Relaxed structures from a DFT study of the gas-phase reaction Ru(dmbd)(CO)2 + cyclo[NHSiH2NHSiH2] → RuH(cyclo[NSiH2NHSiH2])(dmbd)(CO)2; second reactant: a molecular model of a silazane ring of two Si, surface modeled: silicon nitride, dmbd: 2,3-dimethylbutadiene

They can include metastable forms and fragments. Learned potentials proposed many of the starting structures.

A free molecule (8 C, 16 H, 2 N, 2 O, 1 Ru and 2 Si atoms, singlet), relaxed in ωB97X-D3(BJ):
31
pbc="F F F"
Ru 0.959 -0.192 -0.593
C 0.678 2.184 0.16
H 0.896 2.482 1.189
H 1.351 2.559 -0.611
C -0.516 1.569 -0.122
C -1.588 1.405 0.921
H -2.389 2.131 0.701
H -1.199 1.614 1.925
H -2.015 0.397 0.922
C -0.733 1.027 -1.493
C -1.149 -0.284 -1.614
H -1.581 -0.832 -0.776
H -1.242 -0.723 -2.61
C -0.483 1.899 -2.7
H -0.301 1.294 -3.599
H -1.383 2.51 -2.876
H 0.359 2.588 -2.558
C 1.988 0.391 -2.056
O 2.653 0.674 -2.945
C 2.494 -0.637 0.417
O 3.404 -0.944 1.028
H 1.168 -1.628 -1.207
N -0.032 -1.178 0.979
Si 0.013 -1.109 2.695
H 1.289 -0.578 3.271
H -1.067 -0.34 3.389
N -0.206 -2.83 2.774
H -0.539 -3.446 3.491
Si -0.223 -2.888 1.034
H -1.486 -3.424 0.435
H 0.879 -3.692 0.429

The reactants' complex (8 C, 16 H, 2 N, 2 O, 1 Ru and 2 Si atoms, singlet), relaxed in ωB97X-D3(BJ):
31
pbc="F F F"
Ru 1.053 -0.404 1.01
C 0.89 -2.109 -0.332
H 0.101 -2.853 -0.187
H 1.883 -2.541 -0.474
C 0.508 -0.926 -1.055
C -0.807 -0.828 -1.778
H -1.554 -1.486 -1.317
H -1.206 0.193 -1.794
H -0.658 -1.158 -2.819
C 1.465 0.145 -1.056
C 2.703 -0.119 -0.378
H 3.384 0.728 -0.253
H 3.211 -1.076 -0.525
C 1.161 1.487 -1.672
H 0.128 1.801 -1.477
H 1.314 1.441 -2.764
H 1.843 2.253 -1.273
C 2.123 -1.365 2.312
O 2.753 -1.946 3.062
C 1.319 1.32 1.764
O 1.533 2.37 2.171
N -2.626 -0.532 1.04
H -2.906 -1.472 1.241
Si -1.198 0.374 1.456
H -0.191 -1.04 1.893
H -1.252 0.926 2.84
N -1.814 1.599 0.347
H -1.656 2.59 0.415
Si -3.315 0.763 0.134
H -3.691 0.426 -1.268
H -4.498 1.441 0.736
